Relaxed surfaces of In3TaO7 (P-1)

Miller indices refer to the conventional cell with roughly a = 6.3 Å, b = 6.3 Å, c = 7.5 Å, alpha = 88.7°, beta = 74.2°, gamma = 81.4°. A slab's termination, or an adsorbate's site, needn't be the most stable one. Unless it was free, the lattice is the bulk crystal's, which may come from another functional.

A (012) slab (18 In, 42 O and 6 Ta atoms), relaxed in r2SCAN with the first 22 atoms held:
66
Lattice="6.2226 0 0 -0.2357 14.3444 0 0 0 23.2624" pbc="T T F"
O 2.251 3.039 10.491
O 2.295 0.209 10.559
O 4.913 1.709 10.748
O 4.821 5.201 10.948
O 4.816 12.629 11.025
O 2.151 7.062 11.105
O 4.707 8.397 11.169
In -0.101 14.23 11.442
In 2.846 5.065 11.497
In -0.053 6.931 11.521
Ta 2.983 1.656 11.631
Ta 2.865 8.829 11.631
In 5.783 10.726 11.742
In 5.831 3.427 11.821
In 2.884 12.592 11.766
O 1.023 9.26 12.094
O 0.914 5.028 12.238
O 3.579 10.596 12.158
O 0.909 12.456 12.314
O 1.052 1.604 12.514
O 3.671 3.104 12.703
O 3.714 0.273 12.771
O 1.106 12.117 7.436
O 1.01 9.098 7.692
O 3.777 10.633 7.76
O 1.061 1.711 8.035
O 3.657 2.734 8.04
O 4.006 7.387 8.03
O 3.735 14.041 7.96
Ta 1.939 10.692 8.333
In 5.18 1.342 8.498
O 0.207 4.172 8.504
In 1.739 13.9 8.455
Ta 1.96 3.348 8.607
In 5.222 8.939 8.684
O 2.736 5.185 8.827
In 4.892 5.562 8.774
In 2.066 7.399 8.771
In 4.727 12.311 8.837
O 0.1 7.061 9.335
O -0.18 13.988 9.269
O 6.022 10.677 9.561
O 2.476 12.049 9.696
O 2.553 9.332 9.767
O 3.177 8.326 13.496
O 3.254 5.608 13.567
O 5.931 6.981 13.702
O 5.63 10.596 13.927
O 5.91 3.67 13.993
In 1.003 5.346 14.425
O 2.994 12.473 14.435
In 3.665 10.259 14.491
In 0.838 12.095 14.489
In 0.508 8.718 14.578
Ta 3.771 14.309 14.655
In 0.786 1.971 14.765
In 3.991 3.757 14.808
O 5.523 13.485 14.758
Ta 3.791 6.966 14.929
O 2.309 0.579 15.223
O 4.905 1.602 15.227
O 1.724 10.27 15.232
O 1.995 3.616 15.302
O 1.953 7.024 15.502
O 4.721 8.56 15.57
O 4.624 5.541 15.826

A (012) slab with CO added as an adsorbate (1 C, 18 In, 43 O and 6 Ta atoms), relaxed in r2SCAN with the first 34 atoms held:
68
Lattice="6.2226 0 0 -0.2357 14.3444 0 0 0 23.2624" pbc="T T F"
O 1.106 12.117 6.186
O 1.01 9.098 6.442
O 3.777 10.633 6.51
O 3.735 14.041 6.71
O 1.061 1.711 6.785
O 3.657 2.734 6.79
O 4.006 7.387 6.78
Ta 1.939 10.692 7.083
In 5.18 1.342 7.248
In 1.739 13.9 7.205
O 0.207 4.172 7.254
Ta 1.96 3.348 7.357
In 5.222 8.939 7.434
In 4.892 5.562 7.524
In 2.066 7.399 7.521
O 2.736 5.185 7.577
In 4.727 12.311 7.587
O -0.18 13.988 8.019
O 0.1 7.061 8.085
O 6.022 10.677 8.311
O 2.476 12.049 8.446
O 2.553 9.332 8.517
O 2.251 3.039 9.241
O 2.295 0.209 9.309
O 4.913 1.709 9.498
O 4.821 5.201 9.698
O 4.816 12.629 9.775
O 2.151 7.062 9.855
O 4.707 8.397 9.919
In 2.846 5.065 10.247
In -0.101 14.23 10.192
In -0.053 6.931 10.271
Ta 2.983 1.656 10.381
Ta 2.865 8.829 10.381
In 2.852 12.575 10.426
In 5.787 10.719 10.491
In 5.77 3.419 10.613
O 0.917 4.947 10.834
O 0.979 9.165 10.974
O 3.478 10.635 11.029
O 1.017 1.653 11.219
O 0.938 12.471 11.159
O 3.591 3.095 11.45
O 3.518 0.284 11.684
O 3.27 8.275 12.193
O 3.181 5.581 12.325
O 5.899 6.889 12.431
O 5.804 3.734 12.717
O 5.694 10.557 12.668
O 5.57 14.082 12.81
In 1.012 5.328 13.087
In 0.548 8.638 13.276
In 3.774 10.204 13.275
In 1.059 11.905 13.316
O 3.131 12.513 13.389
In 0.605 2.03 13.45
Ta 3.732 0.082 13.593
In 3.889 3.751 13.59
Ta 3.781 6.951 13.679
C 5.843 13.387 13.886
O 1.878 3.618 14.024
O 1.852 10.115 13.982
O 2.075 0.667 14.102
O 4.708 1.726 14.059
O 1.929 7.061 14.198
O 4.777 8.504 14.314
O 4.507 5.513 14.616
O 5.045 13.531 14.852

A (012) slab with CO added as an adsorbate (1 C, 18 In, 43 O and 6 Ta atoms), relaxed in r2SCAN with the first 34 atoms held:
68
Lattice="6.2226 0 0 -0.2357 14.3444 0 0 0 23.2624" pbc="T T F"
O 1.106 12.117 6.186
O 1.01 9.098 6.442
O 3.777 10.633 6.51
O 3.735 14.041 6.71
O 1.061 1.711 6.785
O 3.657 2.734 6.79
O 4.006 7.387 6.78
Ta 1.939 10.692 7.083
In 5.18 1.342 7.248
In 1.739 13.9 7.205
O 0.207 4.172 7.254
Ta 1.96 3.348 7.357
In 5.222 8.939 7.434
In 4.892 5.562 7.524
In 2.066 7.399 7.521
O 2.736 5.185 7.577
In 4.727 12.311 7.587
O -0.18 13.988 8.019
O 0.1 7.061 8.085
O 6.022 10.677 8.311
O 2.476 12.049 8.446
O 2.553 9.332 8.517
O 2.251 3.039 9.241
O 2.295 0.209 9.309
O 4.913 1.709 9.498
O 4.821 5.201 9.698
O 4.816 12.629 9.775
O 2.151 7.062 9.855
O 4.707 8.397 9.919
In 2.846 5.065 10.247
In -0.101 14.23 10.192
In -0.053 6.931 10.271
Ta 2.983 1.656 10.381
Ta 2.865 8.829 10.381
In 2.84 12.587 10.403
In 5.818 10.729 10.466
In 5.777 3.401 10.665
O 0.919 4.948 10.878
O 0.945 9.093 10.968
O 3.422 10.655 11.081
O 0.915 12.471 11.126
O 1.12 1.783 11.164
O 3.698 3.024 11.497
O 3.463 0.148 11.603
O 3.217 8.348 12.229
O 3.218 5.568 12.31
O 5.852 6.842 12.444
O 5.66 14.341 12.5
O 5.749 10.566 12.618
O 5.86 3.631 12.819
In 1.048 5.254 13.102
In 0.567 8.643 13.197
In 0.274 12.553 13.223
In 3.841 10.244 13.284
In 0.706 1.815 13.373
Ta 3.958 0.029 13.473
Ta 3.818 6.928 13.641
In 3.958 3.668 13.655
O 4.11 12.563 13.809
O 2.169 0.336 13.935
O 1.952 3.476 13.974
O 1.919 7.077 14.118
O 1.902 10.23 14.102
O 4.782 1.568 14.239
O 4.813 8.515 14.262
O 4.446 5.503 14.647
C 1.481 11.418 14.702
O 1.805 11.708 15.805

A (012) slab with CO added as an adsorbate (1 C, 18 In, 43 O and 6 Ta atoms), relaxed in r2SCAN with the first 34 atoms held:
68
Lattice="6.2226 0 0 -0.2357 14.3444 0 0 0 23.2624" pbc="T T F"
O 1.106 12.117 6.186
O 1.01 9.098 6.442
O 3.777 10.633 6.51
O 3.735 14.041 6.71
O 1.061 1.711 6.785
O 3.657 2.734 6.79
O 4.006 7.387 6.78
Ta 1.939 10.692 7.083
In 5.18 1.342 7.248
In 1.739 13.9 7.205
O 0.207 4.172 7.254
Ta 1.96 3.348 7.357
In 5.222 8.939 7.434
In 4.892 5.562 7.524
In 2.066 7.399 7.521
O 2.736 5.185 7.577
In 4.727 12.311 7.587
O -0.18 13.988 8.019
O 0.1 7.061 8.085
O 6.022 10.677 8.311
O 2.476 12.049 8.446
O 2.553 9.332 8.517
O 2.251 3.039 9.241
O 2.295 0.209 9.309
O 4.913 1.709 9.498
O 4.821 5.201 9.698
O 4.816 12.629 9.775
O 2.151 7.062 9.855
O 4.707 8.397 9.919
In 2.846 5.065 10.247
In -0.101 14.23 10.192
In -0.053 6.931 10.271
Ta 2.983 1.656 10.381
Ta 2.865 8.829 10.381
In 2.852 12.58 10.439
In 5.777 10.728 10.489
In 5.757 3.421 10.624
O 0.917 4.937 10.831
O 0.972 9.184 10.979
O 3.468 10.636 11.009
O 0.923 12.525 11.159
O 1.038 1.586 11.271
O 3.584 3.102 11.452
O 3.702 0.288 11.637
O 3.261 8.285 12.192
O 3.183 5.59 12.324
O 5.917 6.906 12.429
O 5.832 3.726 12.725
O 5.651 10.632 12.663
In 1.023 5.341 13.093
O 5.699 13.716 13.248
In 0.529 8.68 13.27
In 3.727 10.252 13.272
In 0.952 11.996 13.326
O 3.042 12.525 13.32
In 0.655 2.019 13.484
Ta 3.752 0.076 13.579
In 3.916 3.769 13.58
Ta 3.777 6.974 13.679
O 4.785 1.686 14.007
O 1.91 3.624 14.027
O 1.801 10.17 13.953
O 2.11 0.662 14.14
O 1.936 7.072 14.205
O 4.763 8.539 14.292
C 5.252 13.401 14.46
O 4.53 5.532 14.599
O 5.905 12.573 15.114

A (012) slab with CO added as an adsorbate (1 C, 18 In, 43 O and 6 Ta atoms), relaxed in r2SCAN with the first 34 atoms held:
68
Lattice="6.2226 0 0 -0.2357 14.3444 0 0 0 23.2624" pbc="T T F"
O 1.106 12.117 6.186
O 1.01 9.098 6.442
O 3.777 10.633 6.51
O 3.735 14.041 6.71
O 1.061 1.711 6.785
O 3.657 2.734 6.79
O 4.006 7.387 6.78
Ta 1.939 10.692 7.083
In 5.18 1.342 7.248
In 1.739 13.9 7.205
O 0.207 4.172 7.254
Ta 1.96 3.348 7.357
In 5.222 8.939 7.434
In 4.892 5.562 7.524
In 2.066 7.399 7.521
O 2.736 5.185 7.577
In 4.727 12.311 7.587
O -0.18 13.988 8.019
O 0.1 7.061 8.085
O 6.022 10.677 8.311
O 2.476 12.049 8.446
O 2.553 9.332 8.517
O 2.251 3.039 9.241
O 2.295 0.209 9.309
O 4.913 1.709 9.498
O 4.821 5.201 9.698
O 4.816 12.629 9.775
O 2.151 7.062 9.855
O 4.707 8.397 9.919
In 2.846 5.065 10.247
In -0.101 14.23 10.192
In -0.053 6.931 10.271
Ta 2.983 1.656 10.381
Ta 2.865 8.829 10.381
In 2.851 12.604 10.425
In 5.749 10.716 10.481
In 5.756 3.417 10.642
O 0.916 4.939 10.83
O 0.956 9.187 10.974
O 3.426 10.649 10.993
O 0.919 12.564 11.159
O 1.072 1.57 11.266
O 3.601 3.084 11.469
O 3.827 0.247 11.577
O 3.235 8.311 12.202
O 3.191 5.597 12.317
O 5.915 6.913 12.436
O 5.589 10.646 12.648
O 5.88 3.702 12.74
In 1.041 5.337 13.099
In 0.477 8.72 13.251
In 3.64 10.283 13.259
In 0.844 12.111 13.269
O 3.009 12.482 13.386
In 0.763 1.972 13.501
Ta 3.789 14.295 13.508
In 3.966 3.724 13.603
O 5.592 13.546 13.574
Ta 3.771 6.969 13.677
O 2.315 0.662 13.938
O 4.909 1.662 14.039
O 1.688 10.254 13.962
O 1.957 3.631 14.053
O 1.936 7.076 14.208
O 4.717 8.565 14.294
O 4.528 5.531 14.601
C 3.891 13.964 15.874
O 3.952 13.888 16.993

A (012) slab with CO added as an adsorbate (1 C, 18 In, 43 O and 6 Ta atoms), relaxed in r2SCAN with the first 34 atoms held:
68
Lattice="6.2226 0 0 -0.2357 14.3444 0 0 0 23.2624" pbc="T T F"
O 1.106 12.117 6.186
O 1.01 9.098 6.442
O 3.777 10.633 6.51
O 3.735 14.041 6.71
O 1.061 1.711 6.785
O 3.657 2.734 6.79
O 4.006 7.387 6.78
Ta 1.939 10.692 7.083
In 5.18 1.342 7.248
In 1.739 13.9 7.205
O 0.207 4.172 7.254
Ta 1.96 3.348 7.357
In 5.222 8.939 7.434
In 4.892 5.562 7.524
In 2.066 7.399 7.521
O 2.736 5.185 7.577
In 4.727 12.311 7.587
O -0.18 13.988 8.019
O 0.1 7.061 8.085
O 6.022 10.677 8.311
O 2.476 12.049 8.446
O 2.553 9.332 8.517
O 2.251 3.039 9.241
O 2.295 0.209 9.309
O 4.913 1.709 9.498
O 4.821 5.201 9.698
O 4.816 12.629 9.775
O 2.151 7.062 9.855
O 4.707 8.397 9.919
In 2.846 5.065 10.247
In -0.101 14.23 10.192
In -0.053 6.931 10.271
Ta 2.983 1.656 10.381
Ta 2.865 8.829 10.381
In 2.848 12.605 10.403
In 5.76 10.801 10.47
In 5.753 3.478 10.87
O 0.979 9.321 10.953
O 3.468 10.641 11.028
O 0.959 5.088 11.125
O 0.946 12.558 11.193
O 1.268 1.264 11.392
O 3.977 0.22 11.57
O 3.394 3.032 11.599
O 3.586 5.623 12.188
O 3.128 8.279 12.254
O 6.025 7.144 12.448
O 5.584 10.84 12.68
In 0.428 8.988 13.125
In 0.844 5.443 13.326
In 3.651 10.321 13.277
In 0.901 12.26 13.315
Ta 4.127 0.029 13.438
In 0.845 1.807 13.44
Ta 3.945 6.923 13.547
O 3.123 12.585 13.455
In 3.865 3.728 13.574
O 5.776 13.812 13.72
O 4.992 1.873 13.894
O 1.779 3.649 13.922
O 1.704 10.369 13.969
O 2.555 0.77 14.099
O 4.735 8.634 14.224
O 5.072 5.395 14.294
O 2.29 6.672 14.349
O 3.964 3.299 16.336
C 4.948 2.746 16.622
O 5.923 2.2 16.924

A (012) slab (18 In, 42 O and 6 Ta atoms), relaxed in r2SCAN with the first 34 atoms held:
66
Lattice="6.2226 0 0 -0.2357 14.3444 0 0 0 23.2624" pbc="T T F"
O 1.106 12.117 6.186
O 1.01 9.098 6.442
O 3.777 10.633 6.51
O 3.735 14.041 6.71
O 1.061 1.711 6.785
O 3.657 2.734 6.79
O 4.006 7.387 6.78
Ta 1.939 10.692 7.083
In 5.18 1.342 7.248
In 1.739 13.9 7.205
O 0.207 4.172 7.254
Ta 1.96 3.348 7.357
In 5.222 8.939 7.434
In 4.892 5.562 7.524
In 2.066 7.399 7.521
O 2.736 5.185 7.577
In 4.727 12.311 7.587
O -0.18 13.988 8.019
O 0.1 7.061 8.085
O 6.022 10.677 8.311
O 2.476 12.049 8.446
O 2.553 9.332 8.517
O 2.251 3.039 9.241
O 2.295 0.209 9.309
O 4.913 1.709 9.498
O 4.821 5.201 9.698
O 4.816 12.629 9.775
O 2.151 7.062 9.855
O 4.707 8.397 9.919
In 2.846 5.065 10.247
In -0.101 14.23 10.192
In -0.053 6.931 10.271
Ta 2.983 1.656 10.381
Ta 2.865 8.829 10.381
In 2.843 12.583 10.422
In 5.748 10.717 10.489
In 5.751 3.419 10.657
O 0.917 4.932 10.827
O 0.957 9.191 10.969
O 3.433 10.646 10.998
O 0.919 12.577 11.181
O 1.099 1.549 11.283
O 3.614 3.061 11.484
O 3.874 0.228 11.555
O 3.233 8.307 12.2
O 3.199 5.584 12.31
O 5.925 6.906 12.431
O 5.595 10.644 12.653
O 5.898 3.688 12.751
In 1.052 5.324 13.103
In 0.483 8.713 13.252
In 3.648 10.283 13.275
In 0.844 12.11 13.304
O 3.012 12.484 13.399
Ta 3.804 14.292 13.443
In 0.784 1.95 13.538
In 3.987 3.696 13.628
O 5.572 13.516 13.638
Ta 3.778 6.957 13.669
O 2.359 0.64 13.96
O 4.925 1.635 14.029
O 1.694 10.245 13.959
O 1.975 3.615 14.056
O 1.944 7.06 14.203
O 4.723 8.552 14.286
O 4.539 5.52 14.593

A (012) slab (18 In, 42 O and 6 Ta atoms), relaxed in HSE06+D4 with the first 34 atoms held:
66
Lattice="6.2226 0 0 -0.2357 14.3444 0 0 0 23.2624" pbc="T T F"
O 1.106 12.117 6.186
O 1.01 9.098 6.442
O 3.777 10.633 6.51
O 3.735 14.041 6.71
O 1.061 1.711 6.785
O 3.657 2.734 6.79
O 4.006 7.387 6.78
Ta 1.939 10.692 7.083
In 5.18 1.342 7.248
In 1.739 13.9 7.205
O 0.207 4.172 7.254
Ta 1.96 3.348 7.357
In 5.222 8.939 7.434
In 4.892 5.562 7.524
In 2.066 7.399 7.521
O 2.736 5.185 7.577
In 4.727 12.311 7.587
O -0.18 13.988 8.019
O 0.1 7.061 8.085
O 6.022 10.677 8.311
O 2.476 12.049 8.446
O 2.553 9.332 8.517
O 2.251 3.039 9.241
O 2.295 0.209 9.309
O 4.913 1.709 9.498
O 4.821 5.201 9.698
O 4.816 12.629 9.775
O 2.151 7.062 9.855
O 4.707 8.397 9.919
In 2.846 5.065 10.247
In -0.101 14.23 10.192
In -0.053 6.931 10.271
Ta 2.983 1.656 10.381
Ta 2.865 8.829 10.381
In 2.845 12.578 10.408
In 5.752 10.719 10.467
In 5.74 3.434 10.631
O 0.919 4.927 10.801
O 0.964 9.205 10.952
O 3.43 10.643 10.976
O 0.923 12.58 11.153
O 1.114 1.534 11.274
O 3.886 0.237 11.538
O 3.618 3.069 11.461
O 3.23 8.303 12.184
O 3.203 5.597 12.281
O 5.957 6.911 12.406
O 5.584 10.646 12.614
O 5.905 3.693 12.715
In 1.064 5.325 13.06
In 0.468 8.728 13.209
In 3.642 10.288 13.232
In 0.836 12.108 13.258
O 2.994 12.495 13.348
Ta 3.81 14.291 13.417
In 0.804 1.962 13.494
In 4.002 3.698 13.589
Ta 3.772 6.955 13.644
O 5.556 13.486 13.613
O 2.379 0.659 13.931
O 1.69 10.247 13.896
O 4.954 1.63 13.973
O 1.992 3.619 13.991
O 1.956 7.044 14.179
O 4.722 8.556 14.237
O 4.538 5.516 14.549

A (012) slab with CO added as an adsorbate (1 C, 18 In, 43 O and 6 Ta atoms), relaxed in HSE06+D4 with the first 34 atoms held:
68
Lattice="6.2226 0 0 -0.2357 14.3444 0 0 0 23.2624" pbc="T T F"
O 1.106 12.117 6.186
O 1.01 9.098 6.442
O 3.777 10.633 6.51
O 3.735 14.041 6.71
O 1.061 1.711 6.785
O 3.657 2.734 6.79
O 4.006 7.387 6.78
Ta 1.939 10.692 7.083
In 5.18 1.342 7.248
In 1.739 13.9 7.205
O 0.207 4.172 7.254
Ta 1.96 3.348 7.357
In 5.222 8.939 7.434
In 4.892 5.562 7.524
In 2.066 7.399 7.521
O 2.736 5.185 7.577
In 4.727 12.311 7.587
O -0.18 13.988 8.019
O 0.1 7.061 8.085
O 6.022 10.677 8.311
O 2.476 12.049 8.446
O 2.553 9.332 8.517
O 2.251 3.039 9.241
O 2.295 0.209 9.309
O 4.913 1.709 9.498
O 4.821 5.201 9.698
O 4.816 12.629 9.775
O 2.151 7.062 9.855
O 4.707 8.397 9.919
In 2.846 5.065 10.247
In -0.101 14.23 10.192
In -0.053 6.931 10.271
Ta 2.983 1.656 10.381
Ta 2.865 8.829 10.381
In 2.856 12.568 10.408
In 5.795 10.721 10.473
In 5.765 3.426 10.594
O 0.919 4.943 10.813
O 0.986 9.171 10.966
O 3.475 10.632 11.012
O 0.947 12.462 11.126
O 1.021 1.648 11.206
O 3.596 3.096 11.433
O 3.516 0.29 11.667
O 3.279 8.27 12.174
O 3.188 5.587 12.299
O 5.916 6.887 12.411
O 5.687 10.558 12.637
O 5.81 3.738 12.688
O 5.548 14.053 12.747
In 1.024 5.328 13.043
In 0.543 8.642 13.24
In 3.777 10.196 13.237
In 1.064 11.903 13.265
In 0.62 2.043 13.412
O 3.116 12.527 13.356
Ta 3.735 0.084 13.564
In 3.901 3.749 13.556
Ta 3.779 6.946 13.649
C 5.837 13.373 13.815
O 1.854 10.119 13.917
O 4.727 1.72 14.008
O 1.891 3.624 13.964
O 2.081 0.679 14.06
O 1.934 7.062 14.155
O 4.779 8.502 14.27
O 4.49 5.508 14.583
O 5.055 13.523 14.786
